Relaxed structures from a DFT study of these cases:
- tetrakis(dimethylamido)hafnium adsorbed on a full inhibitor layer of butanoic acid (bound by nPrCOOH + OH* → C4H7O2* + H2O; 3.4 per nm²) on amorphous SiO2 with 4.1 OH per nm²
- the reaction O-H* + Hf(NMe2)4 → O-Hf(NMe2)3* + HNMe2 (Hf(NMe2)4 = tetrakis(dimethylamido)hafnium) at a full inhibitor layer of butanoic acid (bound by nPrCOOH + OH* → C4H7O2* + H2O; 3.4 per nm²) on amorphous SiO2 with 4.1 OH per nm²
- the reaction [C4H7O2]* + Hf(NMe2)4 → NMe2* + [C4H7O2]Hf(NMe2)3 (Hf(NMe2)4 = tetrakis(dimethylamido)hafnium) at a full inhibitor layer of butanoic acid (bound by nPrCOOH + OH* → C4H7O2* + H2O; 3.4 per nm²) on amorphous SiO2 with 4.1 OH per nm²
- tetrakis(dimethylamido)hafnium adsorbed on a full inhibitor layer of butanoic acid (bound by nPrCOOH + OH* → C4H7O2* + H2O; 3.4 per nm²), less one molecule per cell, on amorphous SiO2 with 4.1 OH per nm²
- the reaction O-H* + Hf(NMe2)4 → O-Hf(NMe2)3* + HNMe2 (Hf(NMe2)4 = tetrakis(dimethylamido)hafnium) at a full inhibitor layer of butanoic acid (bound by nPrCOOH + OH* → C4H7O2* + H2O; 3.4 per nm²), less one molecule per cell, on amorphous SiO2 with 4.1 OH per nm²
- the reaction [C4H7O2]* + Hf(NMe2)4 → NMe2* + [C4H7O2]Hf(NMe2)3 (Hf(NMe2)4 = tetrakis(dimethylamido)hafnium) at a full inhibitor layer of butanoic acid (bound by nPrCOOH + OH* → C4H7O2* + H2O; 3.4 per nm²), less one molecule per cell, on amorphous SiO2 with 4.1 OH per nm²

They can include metastable forms and reference structures, such as a clean host or a free molecule. Learned potentials proposed many of the starting structures, and made any amorphous part.

A slab (C20H42O65Si29), relaxed in r2SCAN+rVV10 with the first 34 atoms held:
156
Lattice="12.0481 0 0 -0.1842 12.0409 0 0 0 30" pbc="T T F"
H 6.495 8.504 6
H 1.397 2.37 6.221
H 5.891 4.253 6.189
H 11.44 11.547 6.235
O 0.269 11.591 6.618
O 0.771 2.226 6.933
O 8.161 3.645 7.092
H 10.633 4.226 7.212
Si 6.606 3.958 7.436
Si 6.571 8.685 7.449
Si 0.771 0.764 7.654
O 7.192 10.182 7.744
H 2.94 4.14 7.884
Si 9.444 3.98 8.027
O 5.941 2.668 8.148
O 7.549 7.546 8.092
O 5.076 8.57 8.086
O 2.237 0.405 8.21
O 6.488 5.182 8.481
O 9.145 0.083 8.704
O 11.695 0.874 8.784
O 9.067 5.368 8.81
O 3.884 10.753 8.875
O 9.703 2.679 8.951
Si 7.654 6.183 8.968
Si 7.948 10.878 9.001
Si 3.326 0.06 9.346
Si 10.2 1.178 9.301
Si 4.285 9.267 9.312
O 8.806 9.659 9.647
O 2.968 8.441 9.835
O 6.863 11.426 10.101
O 5.329 9.28 10.562
O 2.308 11.819 10.685
Si 3.01 4.305 9.332
O 3.002 5.898 9.477
O 4.471 1.166 9.665
Si 5.36 2.519 9.663
O 4.379 3.749 9.987
O 1.8 3.61 10.161
O 7.309 6.478 10.512
Si 2.852 7.029 10.592
O 6.545 2.646 10.78
O 10.329 1.079 10.905
Si 9.217 9.49 11.21
O 1.417 6.798 11.321
O 10.7 10.038 11.463
O 11.746 3.245 11.567
O 4.141 7.037 11.588
Si 1.317 3.32 11.682
O 9.03 7.978 11.724
Si 7.107 11.47 11.714
O 9.058 3.164 11.828
Si 10.473 2.328 11.924
Si 7.68 7.103 11.947
Si 4.979 8.405 11.926
Si 7.589 2.441 11.999
Si 2.021 0.299 12.135
O 7.909 0.868 12.064
O 8.207 10.376 12.09
O 2.001 1.935 12.213
O 0.323 11.861 12.357
O 6.421 7.972 12.519
O 1.694 4.579 12.665
O 5.885 11.236 12.75
Si 1.174 6.126 12.785
Si 11.425 10.633 12.778
O 3.977 9.247 12.876
O 8.023 5.94 12.993
O 0.267 9.386 13.296
O 2.759 11.619 13.256
O 10.717 1.822 13.427
O 11.708 6.121 13.391
O 7.094 2.838 13.489
H 9.271 3.838 13.745
O 1.92 7.193 13.773
O 10.362 11.26 13.848
Si 3.362 10.282 13.964
Si 1.128 8.512 14.355
Si 5.921 11.329 14.397
Si 10.25 0.699 14.493
Si 8.539 5.724 14.507
H 1.139 1.738 14.646
O 9.24 4.27 14.608
O 6.155 0.824 14.824
O 8.706 1.043 14.819
Si 7.331 1.921 14.835
Si 11.264 6.552 14.916
O 9.672 6.825 14.917
O 2.261 9.525 14.89
O 7.193 10.418 14.913
O 4.549 10.71 14.953
H 3.597 1.645 15.16
H 0.158 3.007 15.343
O 7.192 5.957 15.42
O 0.02 7.901 15.375
C 0.885 2.231 15.592
H 2.379 3.744 15.725
H 4.92 6.998 15.69
H 9.553 9.873 15.744
O 11.039 0.751 15.898
O 11.686 5.328 15.9
O 7.146 2.878 16.111
C 3.32 1.864 16.195
C 2.131 2.812 16.244
H 8.498 8.583 16.212
C 7.61 10.487 16.219
C 0.171 1.227 16.449
C 8.788 9.605 16.48
H 3.09 0.919 16.692
H 4.193 2.292 16.69
C 7.204 5.839 16.774
C 5.029 7.18 16.762
H 5.558 8.134 16.867
H 3.083 8.106 16.993
O 7.063 11.208 17.013
C 11.411 5.077 17.229
H 1.893 3.074 17.277
H 5.333 5.098 17.273
H 3.089 6.356 17.271
O 8.224 5.562 17.361
C 5.858 6.056 17.384
C 3.657 7.28 17.416
O 0.505 0.826 17.519
H 8.681 1.171 17.546
C 7.229 2.69 17.493
H 9.326 2.794 17.504
O 11.369 3.941 17.6
H 10.329 6.81 17.679
H 0.012 6.968 17.916
H 10.314 9.252 17.927
C 9.311 9.688 17.906
C 8.547 2.176 17.963
C 11.211 6.295 18.079
O 6.294 3.002 18.165
H 9.43 10.739 18.181
H 6.005 6.199 18.456
H 3.743 7.453 18.491
H 8.328 7.913 18.679
C 8.41 8.979 18.91
H 7.408 9.411 18.905
H 10.258 0.667 19.546
C 8.675 2.156 19.478
H 10.837 2.323 19.529
H 10.245 5.213 19.648
C 11.026 5.971 19.554
H 0.648 4.598 19.735
H 7.889 1.521 19.895
C 10.051 1.674 19.917
H 8.485 3.163 19.858
H 8.804 9.069 19.923
H 10.656 6.869 20.056
C 0.263 5.497 20.219
H 1.036 6.268 20.168
H 10.128 1.652 21.005
H 0.098 5.261 21.27

A slab (C20H42O65Si29), relaxed in r2SCAN+rVV10 with the first 34 atoms held:
156
Lattice="12.0481 0 0 -0.1842 12.0409 0 0 0 30" pbc="T T F"
H 6.495 8.504 6
H 1.397 2.37 6.221
H 5.891 4.253 6.189
H 11.44 11.547 6.236
O 0.269 11.591 6.618
O 0.771 2.226 6.933
O 8.161 3.645 7.092
H 10.633 4.226 7.212
Si 6.606 3.958 7.436
Si 6.571 8.685 7.449
Si 0.771 0.764 7.654
O 7.192 10.182 7.744
H 2.94 4.14 7.884
Si 9.444 3.98 8.027
O 5.941 2.668 8.148
O 7.549 7.546 8.092
O 5.076 8.57 8.086
O 2.237 0.405 8.21
O 6.488 5.182 8.481
O 9.145 0.083 8.704
O 11.695 0.874 8.784
O 9.067 5.368 8.81
O 3.884 10.753 8.875
O 9.703 2.679 8.951
Si 7.654 6.183 8.968
Si 7.948 10.878 9.001
Si 3.326 0.06 9.346
Si 10.2 1.178 9.301
Si 4.285 9.267 9.312
O 8.806 9.659 9.647
O 2.968 8.441 9.835
O 6.863 11.426 10.101
O 5.329 9.28 10.562
O 2.308 11.819 10.685
Si 3.002 4.301 9.33
O 2.994 5.895 9.477
O 4.468 1.165 9.663
Si 5.356 2.52 9.66
O 4.369 3.746 9.986
O 1.787 3.604 10.151
O 7.314 6.473 10.515
Si 2.852 7.029 10.587
O 6.533 2.645 10.776
O 10.346 1.103 10.907
Si 9.201 9.487 11.213
O 1.415 6.808 11.317
O 10.686 10.036 11.457
O 11.735 3.277 11.585
O 4.137 7.036 11.588
Si 1.304 3.322 11.673
O 9.025 7.977 11.738
Si 7.105 11.487 11.712
O 9.039 3.171 11.766
Si 10.45 2.364 11.932
Si 4.986 8.397 11.924
Si 7.592 2.458 11.986
Si 7.689 7.08 11.958
Si 2.012 0.304 12.127
O 7.916 0.879 12.054
O 8.19 10.376 12.093
O 1.984 1.936 12.211
O 0.319 11.855 12.345
O 6.421 7.947 12.522
O 1.717 4.581 12.647
O 5.873 11.273 12.745
Si 1.19 6.121 12.773
Si 11.425 10.627 12.761
O 3.991 9.249 12.876
O 8.05 5.91 12.992
O 0.28 9.381 13.264
O 2.749 11.625 13.255
O 10.736 1.813 13.421
O 11.729 6.094 13.395
O 7.049 2.832 13.467
O 1.926 7.19 13.77
O 10.374 11.242 13.852
Si 3.361 10.285 13.953
Si 1.13 8.514 14.333
Si 5.906 11.353 14.391
Si 10.238 0.69 14.461
Si 8.559 5.627 14.493
H 3.602 2.381 14.618
O 9.198 4.157 14.558
O 8.691 1.021 14.774
Si 7.335 1.93 14.802
O 6.147 0.837 14.855
H 1.349 1.087 14.873
Si 11.293 6.537 14.912
O 2.258 9.526 14.88
O 7.168 10.411 14.881
O 4.533 10.734 14.95
H 2.863 3.927 15.038
O 9.7 6.712 14.951
H 0.604 2.647 15.092
O 0.008 7.913 15.346
H 9.722 3.925 15.364
O 7.206 5.899 15.403
C 3.306 3.019 15.456
H 4.766 6.408 15.541
C 1.084 1.827 15.639
H 9.486 9.727 15.689
O 10.978 0.748 15.906
H 4.213 3.29 15.998
O 11.847 5.432 15.987
O 7.221 2.85 16.122
H 8.372 8.485 16.157
C 7.576 10.427 16.185
C 2.329 2.299 16.376
C 8.714 9.49 16.428
C 0.053 1.2 16.537
H 5.184 7.815 16.505
C 4.833 6.778 16.567
O 10.636 3.699 16.698
H 2.742 7.354 16.693
H 2.814 1.44 16.848
C 7.2 5.779 16.751
C 11.38 4.618 16.957
O 7.05 11.145 16.997
H 2.029 2.954 17.2
H 3.08 5.706 17.235
C 3.461 6.731 17.226
C 5.837 5.935 17.349
H 5.457 4.909 17.448
O 8.213 5.536 17.368
C 7.005 2.515 17.458
H 8.586 1.134 17.637
O 0.153 1.068 17.721
O 5.93 2.716 17.942
H 10.216 9.015 17.864
C 9.252 9.532 17.852
H 9.003 2.791 17.952
H 9.456 10.572 18.122
C 8.236 2.037 18.151
H 0.949 4.832 18.268
C 11.905 4.929 18.316
H 3.503 7.083 18.259
H 5.969 6.301 18.369
H 11.728 5.997 18.491
H 8.182 7.827 18.651
H 7.33 9.371 18.846
C 8.31 8.891 18.864
H 11.451 3.014 19.158
C 11.311 4.065 19.416
H 6.24 0.622 19.544
H 10.232 4.242 19.454
C 8.058 1.8 19.643
H 7.532 11.705 19.574
H 8.704 8.982 19.878
C 7.239 0.559 19.976
H 9.055 1.71 20.084
H 7.595 2.687 20.086
H 0.967 4.148 20.753
C 11.945 4.368 20.766
H 11.824 5.418 21.038
H 7.137 0.439 21.056
H 11.494 3.767 21.556

A slab (C28H66HfN4O65Si29), relaxed in r2SCAN+rVV10 with the first 34 atoms held:
193
Lattice="12.0481 0 0 -0.1842 12.0409 0 0 0 30" pbc="T T F"
H 6.495 8.504 6
H 1.397 2.37 6.221
H 5.891 4.253 6.189
H 11.44 11.547 6.236
O 0.269 11.591 6.618
O 0.771 2.226 6.933
O 8.161 3.645 7.092
H 10.633 4.226 7.212
Si 6.606 3.958 7.436
Si 6.571 8.685 7.449
Si 0.771 0.764 7.654
O 7.192 10.182 7.744
H 2.94 4.14 7.884
Si 9.444 3.98 8.027
O 5.941 2.668 8.148
O 7.549 7.546 8.092
O 5.076 8.57 8.086
O 2.237 0.405 8.21
O 6.488 5.182 8.481
O 9.145 0.083 8.704
O 11.695 0.874 8.784
O 9.067 5.368 8.81
O 3.884 10.753 8.875
O 9.703 2.679 8.951
Si 7.654 6.183 8.968
Si 7.948 10.878 9.001
Si 3.326 0.06 9.346
Si 10.2 1.178 9.301
Si 4.285 9.267 9.312
O 8.806 9.659 9.647
O 2.968 8.441 9.835
O 6.863 11.426 10.101
O 5.329 9.28 10.562
O 2.308 11.819 10.685
Si 3.01 4.3 9.33
O 2.999 5.893 9.485
O 4.475 1.165 9.666
Si 5.364 2.52 9.667
O 4.379 3.747 9.989
O 1.796 3.587 10.136
O 7.316 6.467 10.52
Si 2.835 7.03 10.589
O 6.546 2.657 10.793
O 10.319 1.064 10.903
Si 9.216 9.484 11.207
O 1.381 6.806 11.288
O 10.708 10.017 11.427
O 11.744 3.225 11.552
O 4.115 7.045 11.599
Si 1.311 3.313 11.659
O 9.02 7.976 11.734
Si 7.111 11.473 11.712
O 9.077 3.159 11.824
Si 10.482 2.302 11.937
Si 4.966 8.408 11.925
Si 7.606 2.45 12.002
Si 7.671 7.1 11.958
Si 2.017 0.311 12.131
O 7.902 0.873 12.068
O 8.213 10.38 12.088
O 2.008 1.945 12.214
O 0.313 11.879 12.317
O 6.406 7.968 12.518
O 1.683 4.592 12.612
Si 11.442 10.629 12.728
O 5.887 11.239 12.746
Si 1.155 6.13 12.755
O 3.981 9.268 12.873
O 7.998 5.956 13.035
O 0.329 9.407 13.22
O 2.745 11.634 13.261
O 10.735 1.793 13.432
O 11.715 6.094 13.425
O 7.153 2.849 13.51
H 4.261 3.691 13.69
O 1.917 7.22 13.71
H 9.321 3.867 13.755
O 10.371 11.203 13.811
Si 3.365 10.302 13.961
H 5.074 5.199 14.133
Si 1.15 8.537 14.305
Si 5.922 11.343 14.39
Si 10.325 0.634 14.512
C 4.543 4.332 14.531
Si 8.558 5.743 14.535
O 9.266 4.29 14.621
H 2.672 5.364 14.745
O 6.185 0.84 14.813
O 8.767 1.022 14.81
Si 7.403 1.89 14.817
Si 11.278 6.583 14.935
O 9.687 6.855 14.919
O 2.279 9.524 14.888
O 7.186 10.418 14.911
O 4.548 10.739 14.951
H 2.458 2.745 15.085
H 5.242 3.774 15.155
C 3.322 4.731 15.338
O 0.025 7.96 15.321
O 7.257 5.977 15.513
H 9.531 9.815 15.734
C 2.537 3.528 15.843
H 11.785 10.713 15.848
N 11.223 0.64 15.926
H 5.014 7.147 15.88
O 11.712 5.44 16.011
H 1.523 3.84 16.11
H 0.985 11.968 16.091
O 7.291 2.781 16.173
H 3.61 5.331 16.201
C 7.617 10.525 16.202
H 10.736 2.667 16.293
H 8.445 8.593 16.305
C -0.044 11.668 16.326
C 8.771 9.621 16.498
H 0.378 2.237 16.576
C 11.4 1.884 16.667
C 7.314 5.862 16.866
C 5.242 7.37 16.926
H 5.86 8.275 16.924
O 7.102 11.293 16.975
C 3.123 2.946 17.092
O 3.222 1.696 17.254
H 3.378 8.428 17.254
C 7.064 2.345 17.446
C 11.714 5.417 17.395
O 8.326 5.495 17.417
H -0.096 11.517 17.41
H 8.912 1.362 17.523
H 5.404 5.301 17.512
C 6.026 6.209 17.538
H 3.679 11.465 17.546
H 11.855 7.517 17.627
H 11.199 1.741 17.733
C 3.961 7.625 17.709
H 3.345 6.724 17.754
H 10.243 6.841 17.802
O 5.939 2.384 17.88
O -0.013 4.407 17.947
C 9.307 9.791 17.912
O 3.509 3.726 18.026
H 10.308 9.353 17.96
C 11.295 6.689 18.071
H 9.425 10.859 18.112
C 8.287 1.956 18.197
H 4.938 10.43 18.238
H 8.84 2.894 18.355
C 4.046 11.032 18.477
H 6.248 6.392 18.59
H 4.183 7.92 18.737
H 8.352 8.072 18.832
H 7.398 9.562 18.917
H 3.283 10.331 18.859
C 8.411 9.156 18.968
H 7.548 0.273 19.281
Hf 4.103 2.014 19.338
N 4.528 0.017 19.446
C 8.031 1.226 19.506
H 6.416 4.188 19.51
H 1.491 5.951 19.524
C 11.489 6.656 19.58
H 1.335 7.71 19.64
H 10.038 0.404 19.702
H 0.495 0.988 19.862
H 11.054 5.734 19.973
C 0.91 6.758 19.972
H 10.926 7.485 20.016
H 8.791 9.344 19.974
H 7.321 1.792 20.113
H 1.717 11.96 20.059
C 9.327 1.007 20.274
N 2.321 1.952 20.313
H 0.812 3.442 20.28
C 1.425 0.828 20.433
H 9.821 1.955 20.502
H 5.791 10.908 20.481
C 6.156 4.094 20.564
C 4.864 11.479 20.664
N 5.165 3.064 20.772
C 1.721 3.165 20.833
H 2.422 4 20.759
H 5.799 5.079 20.909
H 7.088 3.889 21.118
H 1.035 6.696 21.054
H 4.144 10.779 21.12
H 9.141 0.491 21.217
H 5.281 0.209 21.403
H 1.126 0.655 21.48
H 1.447 3.051 21.894
C 4.884 2.927 22.189
H 4.09 2.198 22.358
H 4.566 3.883 22.634
H 5.775 2.597 22.747

A slab (C18H41NO63Si29), relaxed in r2SCAN+rVV10 with the first 34 atoms held:
152
Lattice="12.0481 0 0 -0.1842 12.0409 0 0 0 30" pbc="T T F"
H 6.495 8.504 6
H 1.397 2.37 6.221
H 5.891 4.253 6.189
H 11.44 11.547 6.235
O 0.269 11.591 6.618
O 0.771 2.226 6.933
O 8.161 3.645 7.092
H 10.633 4.226 7.212
Si 6.606 3.958 7.436
Si 6.571 8.685 7.449
Si 0.771 0.764 7.654
O 7.192 10.182 7.744
H 2.94 4.14 7.884
Si 9.444 3.98 8.027
O 5.941 2.668 8.148
O 7.549 7.546 8.092
O 5.076 8.57 8.086
O 2.237 0.405 8.21
O 6.488 5.182 8.481
O 9.145 0.083 8.704
O 11.695 0.874 8.784
O 9.067 5.368 8.81
O 3.884 10.753 8.875
O 9.703 2.679 8.951
Si 7.654 6.183 8.968
Si 7.948 10.878 9.001
Si 3.326 0.06 9.346
Si 10.2 1.178 9.301
Si 4.285 9.267 9.312
O 8.806 9.659 9.647
O 2.968 8.441 9.835
O 6.863 11.426 10.101
O 5.329 9.28 10.562
O 2.308 11.819 10.685
Si 3.008 4.304 9.333
O 2.991 5.896 9.488
O 4.471 1.167 9.665
Si 5.361 2.521 9.664
O 4.38 3.752 9.986
O 1.802 3.599 10.158
O 7.316 6.47 10.517
Si 2.845 7.032 10.598
O 6.544 2.651 10.784
O 10.326 1.072 10.902
Si 9.219 9.49 11.207
O 1.412 6.808 11.333
O 10.708 10.024 11.445
O 11.745 3.241 11.556
O 4.136 7.041 11.593
Si 1.313 3.316 11.679
O 9.032 7.979 11.726
Si 7.113 11.476 11.713
O 9.067 3.167 11.809
Si 10.476 2.32 11.923
Si 4.982 8.404 11.926
Si 7.6 2.45 11.994
Si 7.687 7.1 11.951
Si 2.015 0.304 12.134
O 7.907 0.875 12.065
O 8.21 10.379 12.088
O 1.998 1.936 12.22
O 0.317 11.864 12.343
O 6.424 7.966 12.518
O 1.692 4.578 12.656
O 5.889 11.243 12.749
Si 1.173 6.12 12.793
Si 11.435 10.624 12.756
O 3.992 9.253 12.881
O 8.042 5.951 13.011
O 0.31 9.39 13.254
O 2.751 11.622 13.256
O 10.715 1.811 13.417
O 11.712 6.114 13.418
O 7.128 2.856 13.491
H 9.321 3.832 13.76
O 1.926 7.184 13.782
O 10.357 11.216 13.829
Si 3.37 10.292 13.959
Si 1.147 8.52 14.333
Si 5.922 11.353 14.393
Si 10.307 0.664 14.503
Si 8.565 5.723 14.519
O 9.288 4.278 14.615
O 6.18 0.846 14.818
O 8.753 1.057 14.825
Si 7.378 1.925 14.825
Si 11.286 6.568 14.942
O 2.279 9.522 14.889
O 7.182 10.431 14.924
O 9.69 6.82 14.957
O 4.546 10.744 14.952
O 7.214 5.93 15.434
O 0.017 7.951 15.353
H 4.833 6.796 15.632
H 9.514 9.812 15.747
N 11.266 0.727 15.879
O 11.787 5.409 15.972
H 11.674 10.75 15.952
H 0.972 11.912 15.995
H 10.89 2.793 16.096
O 7.202 2.877 16.115
H 0.55 2.353 16.163
C 7.6 10.515 16.223
H 8.422 8.579 16.273
C -0.06 11.726 16.323
C 11.589 2.033 16.446
C 8.75 9.599 16.501
C 4.95 7.036 16.692
H 5.451 8.009 16.74
C 7.186 5.791 16.783
H 2.976 7.907 16.91
O 7.083 11.267 17.009
H 5.339 4.988 17.281
C 11.9 5.382 17.348
H 3.047 6.175 17.28
H 8.912 1.379 17.372
O 8.189 5.522 17.404
C 5.82 5.972 17.361
C 3.585 7.124 17.363
H -0.054 11.679 17.417
H 11.544 2.003 17.537
C 7.174 2.589 17.475
H 11.678 7.454 17.676
H 10.193 6.522 17.768
H 9.158 3.026 17.902
O 0.424 4.466 17.861
C 9.277 9.715 17.923
C 8.497 2.158 18.02
H 10.278 9.276 17.959
O 6.173 2.783 18.094
C 11.247 6.526 18.067
H 9.39 10.774 18.169
H 5.944 6.162 18.428
H 3.683 7.355 18.426
H 8.302 7.96 18.743
C 8.374 9.034 18.943
H 7.368 9.456 18.914
H 10.32 0.609 19.408
H 7.801 0.816 19.53
C 8.442 1.699 19.466
H 1.474 6.059 19.648
C 11.394 6.46 19.58
H 1.061 7.776 19.735
H 11.094 5.466 19.921
C 9.833 1.387 20.002
H 10.476 2.27 19.97
H 10.687 7.17 20.019
H 8.757 9.159 19.957
H 7.967 2.473 20.072
C 0.759 6.774 20.053
H 9.792 1.039 21.035
H 0.827 6.737 21.141

A molecule (C10H25HfN3O2), relaxed in r2SCAN+rVV10:
41
C10H25HfN3O2
C -0.228 2.903 -4.871
C 0.161 2.338 -3.513
C -0.805 1.258 -3.052
C -0.493 0.665 -1.713
O -1.144 -0.349 -1.296
O 0.404 1.152 -0.96
H -1.224 3.35 -4.842
H 0.473 3.674 -5.195
H -0.24 2.123 -5.635
H 0.192 3.134 -2.765
H 1.171 1.923 -3.552
H -1.828 1.647 -2.989
H -0.859 0.431 -3.767
Hf -0.025 -0.402 0.604
C -2.853 -1.055 1.53
N -1.667 -0.265 1.798
C -1.816 0.511 3.011
H -3.745 -0.418 1.441
H -2.756 -1.604 0.59
H -3.048 -1.786 2.329
H -1.973 -0.133 3.89
H -2.682 1.186 2.948
H -0.93 1.121 3.19
C 1.946 -2.836 0.718
N 0.642 -2.31 0.377
C -0.235 -3.357 -0.112
H 2.606 -2.039 1.061
H 2.421 -3.317 -0.149
H 1.885 -3.596 1.513
H -1.202 -2.95 -0.416
H 0.195 -3.857 -0.992
H -0.416 -4.13 0.649
C 2.312 1.654 1.467
N 1.432 0.527 1.651
C 1.63 -0.128 2.932
H 2.134 2.113 0.496
H 2.157 2.416 2.244
H 3.368 1.352 1.52
H 0.946 -0.981 3.048
H 2.653 -0.518 3.04
H 1.441 0.553 3.775

A slab (C24H60HfN4O64Si29), relaxed in r2SCAN+rVV10 with the first 34 atoms held:
182
Lattice="12.0481 0 0 -0.1842 12.0409 0 0 0 30" pbc="T T F"
H 6.495 8.504 6
H 1.397 2.37 6.221
H 5.891 4.253 6.189
H 11.44 11.547 6.235
O 0.269 11.591 6.618
O 0.771 2.226 6.933
O 8.161 3.645 7.092
H 10.633 4.226 7.212
Si 6.606 3.958 7.436
Si 6.571 8.685 7.449
Si 0.771 0.764 7.654
O 7.192 10.182 7.744
H 2.94 4.14 7.884
Si 9.444 3.98 8.027
O 5.941 2.668 8.148
O 7.549 7.546 8.092
O 5.076 8.57 8.086
O 2.237 0.405 8.21
O 6.488 5.182 8.481
O 9.145 0.083 8.704
O 11.695 0.874 8.784
O 9.067 5.368 8.81
O 3.884 10.753 8.875
O 9.703 2.679 8.951
Si 7.654 6.183 8.968
Si 7.948 10.878 9.001
Si 3.326 0.06 9.346
Si 10.2 1.178 9.301
Si 4.285 9.267 9.312
O 8.806 9.659 9.647
O 2.968 8.441 9.835
O 6.863 11.426 10.101
O 5.329 9.28 10.562
O 2.308 11.819 10.685
Si 3.005 4.296 9.329
O 3.002 5.893 9.457
O 4.468 1.164 9.654
Si 5.355 2.515 9.658
O 4.372 3.745 9.987
O 1.791 3.609 10.157
O 7.307 6.462 10.515
Si 2.857 7.022 10.569
O 6.532 2.62 10.77
O 10.33 1.105 10.907
Si 9.194 9.488 11.22
O 1.41 6.809 11.281
O 10.665 10.039 11.521
O 11.723 3.277 11.554
O 4.142 7.019 11.572
O 9.015 3.187 11.75
Si 1.292 3.314 11.672
O 9.018 7.97 11.732
Si 7.099 11.488 11.711
Si 10.427 2.385 11.911
Si 7.686 7.073 11.949
Si 4.982 8.385 11.915
Si 7.578 2.452 11.994
Si 2 0.295 12.138
O 7.917 0.872 12.077
O 8.166 10.36 12.094
O 1.973 1.932 12.21
O 0.303 11.846 12.317
O 6.415 7.928 12.524
O 1.673 4.589 12.644
Si 1.16 6.132 12.733
O 5.855 11.256 12.724
Si 11.386 10.678 12.819
O 3.98 9.212 12.875
O 8.064 5.9 12.989
O 2.752 11.584 13.232
O 11.676 6.152 13.312
O 10.67 1.888 13.421
O 0.199 9.425 13.393
O 7.028 2.852 13.452
O 1.888 7.197 13.74
Si 3.36 10.263 13.946
O 10.322 11.334 13.881
Si 1.116 8.513 14.359
Si 5.897 11.363 14.365
Si 10.152 0.785 14.465
Si 8.477 5.777 14.536
H 4.96 3.315 14.582
H 3.576 4.411 14.581
O 6.098 0.841 14.811
H 3.314 2.678 14.761
O 8.999 4.293 14.837
Si 11.255 6.549 14.833
O 8.632 1.134 14.854
Si 7.228 2.016 14.867
O 9.672 6.83 14.919
O 2.28 9.486 14.895
O 7.213 10.479 14.857
O 4.558 10.676 14.932
C 3.994 3.499 15.043
O 0.97 0.656 15.198
O 7.152 6.362 15.319
O 0.037 7.84 15.391
H 9.221 9.281 15.433
H 4.424 6.146 15.5
H 5.189 7.722 15.521
H 9.419 4.105 15.696
O 11.638 5.265 15.78
O 10.915 0.952 15.929
C 0.205 0.861 16.109
O 6.968 2.907 16.134
C 5.006 6.831 16.13
C 7.603 10.456 16.157
C 6.319 6.134 16.326
C 8.916 9.756 16.364
N 4.098 3.641 16.482
H 2.502 5.016 16.519
H 9.649 10.543 16.583
H 3.895 0.897 16.736
H 2.014 3.336 16.722
H -0.007 10.324 16.775
C 2.808 4.059 16.981
O 6.946 10.972 17.027
C 11.312 5.026 17.071
H 3.232 7.446 17.131
O 10.458 4.208 17.329
O 6.632 5.43 17.275
H 8.119 8.006 17.34
C 4.255 7.172 17.408
H 9.853 8.191 17.446
H 4.608 11.567 17.403
C 8.91 8.743 17.514
H 4.941 9.226 17.545
C 0.578 0.996 17.553
H 1.66 1.094 17.611
H 8.306 1.285 17.586
C 4.274 0.456 17.66
H 1.065 5.909 17.72
H 1.493 10.48 17.682
Hf 5.69 3.246 17.756
C 0.404 10.496 17.773
H 0.111 1.902 17.95
H 8.409 3.649 17.948
H 4.19 6.277 18.033
H 11.687 6.858 17.99
H 2.818 4.191 18.065
C 0.032 5.833 18.067
C 4.904 8.325 18.161
H 3.414 0.18 18.298
N 5.144 1.375 18.359
H 0.1 9.655 18.401
C -0.087 11.817 18.354
H 10.868 11.828 18.392
C 8.59 1.74 18.532
H 5.929 8.08 18.454
H 9.682 1.819 18.583
N 7.971 3.071 18.659
C 8.768 9.34 18.907
H 7.826 9.877 19.014
H 4.355 8.564 19.074
H 9.578 10.045 19.113
H 8.242 1.1 19.342
H 0.266 11.93 19.382
N 5.059 4.208 19.521
H 0.36 4.318 19.544
C -0.043 5.335 19.499
H 5.996 11.93 19.455
C 5.573 0.794 19.611
H 6.228 5.957 19.552
H 8.807 8.556 19.667
H 10.96 5.27 19.81
H 3.655 2.683 19.911
C 8.302 3.66 19.961
H 8.048 4.718 19.963
H 1.781 6.329 20.123
H 4.708 0.5 20.229
H 6.158 1.508 20.197
H 9.369 3.546 20.186
C 5.49 5.431 20.156
H 4.647 6.125 20.321
C 4.037 3.602 20.357
C 0.736 6.251 20.433
H 0.314 7.259 20.434
H 3.184 4.288 20.506
H 7.723 3.169 20.744
H 5.928 5.245 21.152
H 4.416 3.36 21.365
H 0.721 5.879 21.458
